Relaxed structures from a DFT study of these cases:
- a full inhibitor layer of aniline (bound by aniline + OH* → C6H6N* + H2O) on hydroxylated monoclinic ZrO2(-111), with 4.5 bridging OH per nm²
- an inhibitor layer of aniline (bound by aniline + OH* → C6H6N* + H2O) on hydroxylated monoclinic ZrO2(-111), with 4.5 bridging OH per nm²

They can include metastable forms and reference structures, such as a clean host or a free molecule. Learned potentials proposed many of the starting structures, and made any amorphous part.

A slab (C18H27N3O75Zr36), relaxed in r2SCAN+rVV10 with the first 45 atoms held:
159
Lattice="11.9703 0 0 -4.9808 11.1149 0 0 0 30" pbc="T T F"
H 0.136 2.003 6.001
H 6.455 5.707 6.001
H 0.808 9.414 6
H 7.439 2.711 6.131
H 1.79 6.416 6.131
H -3.862 10.115 6.135
O -0.314 2.757 6.399
O 6.005 6.461 6.4
O 0.357 10.167 6.4
O 7.946 3.331 6.665
O 2.297 7.037 6.664
O -3.355 10.739 6.665
O 10.665 0.424 7.316
O 5.014 4.129 7.315
O -0.636 7.834 7.316
O 4.149 0.677 7.63
O 8.146 0.699 7.563
Zr 9.684 2.355 7.648
O -1.501 4.382 7.631
O 2.496 4.404 7.561
Zr 4.033 6.059 7.648
O -3.155 8.109 7.562
O 4.819 8.087 7.63
Zr -1.617 9.764 7.648
Zr 3.741 2.632 8.046
Zr -1.91 6.337 8.046
Zr 4.411 10.042 8.046
Zr 6.226 0.108 8.101
Zr 0.575 3.813 8.1
Zr 6.894 7.518 8.101
O 1.751 2.014 8.175
O 8.07 5.719 8.178
O 2.42 9.424 8.178
Zr 0.501 0.4 8.405
Zr 6.821 4.106 8.405
Zr 1.17 7.811 8.405
O 5.89 2.14 8.743
O 0.24 5.845 8.743
O 6.559 9.55 8.743
O -0.659 2.231 9.026
O 5.661 5.936 9.027
O 0.01 9.641 9.027
O 8.57 3.07 9.241
O 2.919 6.775 9.241
O -2.731 10.48 9.241
O 3.798 3.022 9.989
O -1.853 6.726 9.99
O 4.464 10.432 9.991
O 6.682 0.18 10.31
O 1.029 3.884 10.307
O 7.347 7.591 10.308
O 0.249 0.319 10.537
O 6.568 4.022 10.541
O 0.92 7.73 10.54
Zr 5.552 2.033 10.867
Zr -0.101 5.74 10.865
Zr 6.213 9.447 10.871
O 4.248 0.467 11.046
O 4.913 7.878 11.049
Zr -0.258 2.322 11.125
O -1.403 4.175 11.057
Zr 6.061 6.033 11.131
Zr 0.413 9.739 11.132
Zr 8.616 3.54 11.264
Zr 2.967 7.247 11.269
Zr -2.681 10.95 11.262
O 9.752 1.738 11.418
O 4.103 5.441 11.428
O -1.545 9.149 11.425
Zr 8.441 0.162 11.603
Zr 2.786 3.867 11.59
Zr -2.866 7.576 11.591
O 1.811 1.861 11.894
O 8.126 5.572 11.891
O 2.472 9.274 11.904
O 7.303 1.98 12.076
O 1.65 5.689 12.068
O -3.996 9.396 12.06
O 4.539 2.935 12.463
O -1.097 6.659 12.465
O 5.21 10.356 12.469
O -0.184 2.799 13.132
O 6.14 6.533 13.137
O 0.487 10.235 13.145
O 8.933 3.632 13.45
O 3.286 7.334 13.464
O -2.346 11.041 13.464
O 8.131 0.058 13.741
O 2.472 3.763 13.721
O -3.173 7.47 13.717
Zr 1.547 1.757 14.04
Zr 7.857 5.471 14.038
Zr 2.211 9.177 14.055
O 0.237 0.217 14.274
O 6.54 3.914 14.267
O 0.908 7.614 14.348
Zr 7.704 2.073 14.383
Zr 4.555 3.324 14.444
Zr 2.061 5.767 14.371
Zr -1.096 7.018 14.448
Zr -3.589 9.483 14.363
O 0.085 5.183 14.548
O 6.398 8.905 14.526
Zr 5.22 10.714 14.473
O 5.747 1.483 14.582
Zr -1.249 3.578 14.608
Zr 5.086 7.299 14.643
Zr -0.573 10.984 14.647
O 9.781 1.664 14.959
O 4.123 5.358 14.957
O -1.525 9.052 14.965
O -2.348 5.406 15.144
O 3.305 1.718 15.157
O 3.968 9.1 15.156
O 0.419 2.683 15.72
O 6.747 6.383 15.687
O 1.081 10.087 15.709
H 0.952 3.294 16.244
H 0.958 9.467 16.444
N 7.763 2.645 16.496
H 6.653 5.819 16.469
N 2.013 6.036 16.539
N -3.693 9.732 16.503
H 11.551 0.658 16.559
H 5.163 2.186 16.689
H -0.604 5.616 16.781
H 8.702 2.728 16.872
H 2.954 6.126 16.911
H -3.026 9.096 16.932
C 6.223 10.889 17.083
C 5.484 3.091 17.192
C -0.261 6.531 17.242
C 7.105 9.791 17.223
C 6.872 3.357 17.256
C 1.125 6.801 17.262
H 9.334 0.668 17.636
H 3.507 3.6 17.835
C 5.005 10.926 17.764
C 4.562 3.849 17.906
H -2.227 7.075 17.877
C -1.174 7.341 17.913
C 1.54 7.911 18.029
C 7.276 4.394 18.129
H 2.598 8.152 18.065
C 6.703 8.755 18.089
H 8.336 4.61 18.228
H 7.352 7.893 18.203
C -0.749 8.451 18.631
C 4.626 9.889 18.604
C 4.976 4.896 18.719
C 0.621 8.711 18.696
C 6.346 5.136 18.843
C 5.494 8.809 18.764
H -1.458 9.087 19.147
H 3.686 9.93 19.139
H 4.257 5.481 19.279
H 0.978 9.565 19.262
H 5.219 7.993 19.425
H 6.697 5.919 19.507

A slab (C12H22N2O76Zr36), relaxed in r2SCAN+rVV10 with the first 45 atoms held:
148
Lattice="11.9703 0 0 -4.9808 11.1149 0 0 0 30" pbc="T T F"
H 0.136 2.003 6.001
H 6.455 5.707 6.001
H 0.808 9.414 6
H 7.439 2.711 6.131
H 1.79 6.416 6.131
H -3.862 10.115 6.135
O -0.314 2.757 6.399
O 6.005 6.461 6.4
O 0.357 10.167 6.4
O 7.946 3.331 6.665
O 2.297 7.037 6.664
O -3.355 10.739 6.665
O 10.665 0.424 7.316
O 5.014 4.129 7.315
O -0.636 7.834 7.316
O 4.149 0.677 7.63
O 8.146 0.699 7.563
Zr 9.684 2.355 7.648
O -1.501 4.382 7.631
O 2.496 4.404 7.561
Zr 4.033 6.059 7.648
O -3.155 8.109 7.562
O 4.819 8.087 7.63
Zr -1.617 9.764 7.648
Zr 3.741 2.632 8.046
Zr -1.91 6.337 8.046
Zr 4.411 10.042 8.046
Zr 6.226 0.108 8.101
Zr 0.575 3.813 8.1
Zr 6.894 7.518 8.101
O 1.751 2.014 8.175
O 8.07 5.719 8.178
O 2.42 9.424 8.178
Zr 0.501 0.4 8.405
Zr 6.821 4.106 8.405
Zr 1.17 7.811 8.405
O 5.89 2.14 8.743
O 0.24 5.845 8.743
O 6.559 9.55 8.743
O -0.659 2.231 9.026
O 5.661 5.936 9.027
O 0.01 9.641 9.027
O 8.57 3.07 9.241
O 2.919 6.775 9.241
O -2.731 10.48 9.241
O 3.8 3.035 9.981
O -1.862 6.712 9.99
O 4.47 10.423 9.997
O 6.682 0.177 10.315
O 1.025 3.891 10.299
O 7.357 7.604 10.32
O 0.246 0.309 10.542
O 6.565 4.023 10.538
O 0.917 7.735 10.544
Zr 5.552 2.035 10.862
Zr -0.098 5.737 10.852
Zr 6.223 9.44 10.862
O 4.247 0.47 11.025
O 4.913 7.882 11.026
Zr -0.263 2.325 11.123
O -1.403 4.163 11.063
Zr 6.057 6.034 11.131
Zr 0.397 9.746 11.172
Zr 8.614 3.53 11.272
Zr 2.963 7.262 11.273
Zr -2.675 10.963 11.252
O 9.751 1.719 11.421
O 4.111 5.454 11.444
O -1.565 9.143 11.405
Zr 8.423 0.158 11.596
Zr 2.784 3.879 11.575
Zr -2.865 7.566 11.604
O 1.801 1.884 11.868
O 8.113 5.552 11.898
O 2.462 9.281 11.913
O 7.297 1.978 12.071
O 1.654 5.698 12.057
O -3.996 9.403 12.127
O 4.537 2.941 12.444
O -1.107 6.631 12.446
O 5.226 10.318 12.481
O -0.199 2.764 13.143
O 6.157 6.609 13.133
O 0.45 10.217 13.185
O -2.327 11.088 13.392
O 8.939 3.597 13.463
O 3.299 7.356 13.466
O 8.129 0.063 13.72
O 2.475 3.781 13.697
O -3.207 7.431 13.717
Zr 1.555 1.773 14.019
Zr 7.871 5.459 14.047
Zr 2.172 9.193 14.065
O 0.253 0.219 14.323
O 6.542 3.907 14.255
O 0.924 7.581 14.334
Zr -3.531 9.508 14.328
Zr 7.671 2.046 14.396
Zr 4.559 3.331 14.416
Zr 2.074 5.776 14.367
Zr -1.083 6.963 14.42
Zr 5.242 10.72 14.431
O 5.713 1.472 14.596
Zr -1.249 3.539 14.636
O 0.107 5.132 14.552
Zr 5.1 7.303 14.645
O -1.483 8.942 14.735
O 6.497 8.954 14.792
Zr -0.688 10.975 14.759
O 4.142 5.384 14.942
O 9.789 1.611 14.998
O 3.296 1.8 15.144
O 3.996 9.131 15.143
O -2.341 5.368 15.155
O 0.441 2.657 15.739
O 6.74 6.351 15.692
O 1.044 10.073 15.726
O -2.626 10.556 16.027
H 0.971 3.323 16.197
H 1.911 0.194 16.434
H 6.626 5.753 16.445
N 7.755 2.609 16.498
N 2.052 6.063 16.537
H 0.981 9.509 16.51
H 5.146 2.236 16.705
H -0.591 5.816 16.721
H 8.691 2.617 16.888
H 2.995 6.092 16.913
C 5.496 3.13 17.208
C -0.198 6.705 17.198
C 6.891 3.354 17.262
C 1.206 6.865 17.268
H -2.137 7.43 17.743
C -1.066 7.585 17.835
H 3.54 3.709 17.852
C 4.601 3.924 17.915
C 7.332 4.393 18.113
C 1.68 7.914 18.084
H 8.398 4.588 18.191
H 2.752 8.063 18.174
C -0.577 8.645 18.588
C 5.053 4.973 18.708
C 0.804 8.778 18.729
C 6.429 5.179 18.816
H -1.251 9.344 19.065
H 4.356 5.59 19.262
H 1.209 9.585 19.329
H 6.806 5.974 19.449
